Relaxed crystal structures

SrTiO2 (R-3), relaxed in r2SCAN+U:
{"group": "R-3", "cell": {"a": 11.901, "c": 8.313}, "sites": [["Sr", "18f", 0.1089, 0.3781, 0.1586], ["Ti", "18f", 0.1577, 0.1084, 0.1415], ["O", "18f", 0.2138, 0.2889, -0.0086], ["O", "18f", 0.0563, 0.1722, 0.2848]]}

SrTiO2 (P4/mmm), relaxed in r2SCAN+U:
{"group": "P4/mmm", "cell": {"a": 3.966, "c": 3.593}, "sites": [["Sr", "1d", 0.5, 0.5, 0.5], ["Ti", "1a", 0, 0, 0], ["O", "2f", 0, 0.5, 0]]}

SrTiO2 (Pmma), relaxed in r2SCAN+U:
{"group": "Pmma", "cell": {"a": 5.675, "b": 3.891, "c": 5.516}, "sites": [["Sr", "2f", 0.25, 0.5, 0.7357], ["Ti", "2e", 0.25, 0, 0.2523], ["O", "2c", 0, 0, 0.5], ["O", "2f", 0.25, 0.5, 0.2081]]}

SrTiO2 (Cmcm), relaxed in r2SCAN+U:
{"group": "Cmcm", "cell": {"a": 3.632, "b": 16.51, "c": 4.183}, "sites": [["Sr", "4c", 0, 0.3316, 0.25], ["Ti", "4c", 0, 0.0644, 0.25], ["O", "4c", 0, 0.1813, 0.25], ["O", "4c", 0, 0.9425, 0.25]]}

SrTiO2 (I4/mmm), relaxed in r2SCAN+U:
{"group": "I4/mmm", "cell": {"a": 3.918, "c": 31.083}, "sites": [["Ti", "4c", 0, 0.5, 0], ["Ti", "4e", 0, 0, 0.0705], ["O", "8g", 0, 0.5, 0.0667], ["O", "4e", 0, 0, 0.1333], ["Sr", "4e", 0, 0, 0.3738], ["Sr", "4e", 0, 0, 0.2108], ["O", "4e", 0, 0, 0.2913]]}

SrTiO2 (P4/nmm), relaxed in r2SCAN+U:
{"group": "P4/nmm", "origin": 2, "cell": {"a": 3.893, "c": 15.672}, "sites": [["Ti", "2c", 0.25, 0.25, 0.0446], ["O", "2c", 0.25, 0.25, 0.1664], ["Ti", "2c", 0.25, 0.25, 0.3034], ["O", "4f", 0.75, 0.25, 0.2984], ["O", "2c", 0.25, 0.25, 0.4271], ["Sr", "2c", 0.25, 0.25, 0.5856], ["Sr", "2c", 0.25, 0.25, 0.8158]]}

SrTiO2 (C2/m), relaxed in r2SCAN+U:
{"group": "C2/m", "cell": {"a": 5.486, "b": 5.492, "c": 31.322, "beta": 90.94}, "sites": [["Sr", "4i", 0.2157, 0, 0.1402], ["Sr", "4i", 0.2273, 0, 0.257], ["Sr", "4i", 0.2539, 0, 0.5421], ["Sr", "4i", 0.2647, 0, 0.6579], ["Ti", "4i", 0.2263, 0, 0.0243], ["Ti", "4i", 0.2407, 0, 0.3998], ["Ti", "4i", 0.278, 0, 0.7995], ["Ti", "4i", 0.2924, 0, 0.9303], ["O", "4i", 0.2346, 0, 0.3346], ["O", "4i", 0.2466, 0, 0.463], ["O", "4i", 0.2722, 0, 0.7388], ["O", "4i", 0.2832, 0, 0.87], ["O", "8j", 0.0094, 0.25, 0.6009], ["O", "8j", 0.0284, 0.2501, 0.8034]]}

SrTiO2 (P4/nmm), relaxed in r2SCAN+U:
{"group": "P4/nmm", "origin": 2, "cell": {"a": 3.875, "c": 46.887}, "sites": [["Ti", "2c", 0.25, 0.25, 0.0148], ["Ti", "2c", 0.25, 0.25, 0.9529], ["Ti", "2c", 0.25, 0.25, 0.0776], ["O", "2c", 0.25, 0.25, 0.1183], ["Ti", "2c", 0.25, 0.25, 0.1649], ["O", "4f", 0.75, 0.25, 0.1626], ["O", "2c", 0.25, 0.25, 0.2055], ["Sr", "2c", 0.25, 0.25, 0.8755], ["Sr", "2c", 0.25, 0.25, 0.797], ["Ti", "2c", 0.25, 0.25, 0.7016], ["O", "4f", 0.75, 0.25, 0.2978], ["O", "2c", 0.25, 0.25, 0.7453], ["O", "2c", 0.25, 0.25, 0.6596], ["Sr", "2c", 0.25, 0.25, 0.2597], ["Sr", "2c", 0.25, 0.25, 0.3374], ["Ti", "2c", 0.25, 0.25, 0.4328], ["O", "4f", 0.75, 0.25, 0.4326], ["O", "2c", 0.25, 0.25, 0.3899], ["O", "2c", 0.25, 0.25, 0.4752], ["Sr", "2c", 0.25, 0.25, 0.6063], ["Sr", "2c", 0.25, 0.25, 0.5281]]}

SrTiO2 (P4mm), relaxed in r2SCAN+U:
{"group": "P4mm", "cell": {"a": 3.88, "c": 15.834}, "sites": [["O", "1a", 0, 0, 0], ["Ti", "1a", 0, 0, 0.1371], ["O", "2c", 0.5, 0, 0.1318], ["O", "1a", 0, 0, 0.2579], ["Ti", "1a", 0, 0, 0.3852], ["O", "2c", 0.5, 0, 0.384], ["O", "1a", 0, 0, 0.5119], ["Sr", "1a", 0, 0, 0.6631], ["Ti", "1a", 0, 0, 0.8804], ["Sr", "1b", 0.5, 0.5, 0.0216], ["Sr", "1b", 0.5, 0.5, 0.2597], ["Sr", "1b", 0.5, 0.5, 0.4958], ["O", "1b", 0.5, 0.5, 0.6675], ["Ti", "1b", 0.5, 0.5, 0.79]]}
